Computed properties of FrAgCu2S2 (C2/c)

This crystal was derived from FrAuCu2S2 (C2/m; itself a constructed crystal) by replacing Au by Ag, then rearranging the Cu and Ag atoms into a pattern of space group P-1.

Structure relaxed by r2SCAN in the program VASP. Also run on that structure: the hybrid HSE06 (VASP). Relaxed separately: PBEsol (VASP).

Computing times, on virtual CPUs of a shared Intel Xeon server
Method | k-points | One run
r2SCAN (VASP) | 5×5×2 | 3.9 min on 8 CPUs
PBEsol (VASP) | 5×5×2 | 4.1 min on 2 CPUs
LAK (VASP) | 5×5×2 | 10 min on 4 CPUs
mBEEF (VASP) | 5×5×2 | 7.8 min on 4 CPUs
LC-ωPBE (VASP) | 3×3×1 | 4.1 min on 6 CPUs
HSE06 (VASP) | 3×3×1 | 3.7 min on 6 CPUs
One run is the wall time to compute the 12-atom cell from scratch, at fixed geometry with those k-points, plus any analysis of its bands, orbitals and charges, which differs between methods.

The formation energy's elemental references include the S8 molecule.

The crystal is monoclinic (C2/c). Its primitive cell in extended XYZ format, in Å:
12
Lattice="-0.063 -5.5144 -0.0441 -4.8088 2.6997 0.0371 0.0819 -0.1083 -13.359" pbc="T T T"
S -1.812 -2.887 -8.488
S -1.489 -2.622 -1.808
S -2.937 -0.09 -11.557
S -3.342 -0.246 -4.878
Cu -2.374 -1.489 -10.023
Cu -2.415 -1.434 -3.343
Cu -2.343 1.269 -10.001
Cu -0.011 -2.784 -3.362
Ag -2.384 1.323 -3.321
Ag 0.03 -2.838 -10.041
Fr -4.699 -2.715 -0.007
Fr -0.132 -0.154 -6.68

At 0 K, PBEsol finds no imaginary vibration at the zone centre.

Property | Method and value
Band gap (eV) | r2SCAN gives 2.01, HSE06 gives 2.85, PBEsol gives 1.68
Formation energy (eV/atom) | r2SCAN gives −0.587, PBEsol gives −0.461
Volume per atom (Å³) | r2SCAN gives 29.71, PBEsol gives 28.44
Harmonic-mean hole mass (m_e) | r2SCAN gives 0.73, PBEsol gives 0.64

In r2SCAN the gap is indirect; the valence edge is mainly Cu d and S p; the conduction edge is mainly Ag p and Cu p. LC-ωPBE typically makes a semiconductor's gap 4.5 eV too wide. The hybrid LC-ωPBE in the program VASP disagrees on the band gap, giving 7.27 eV.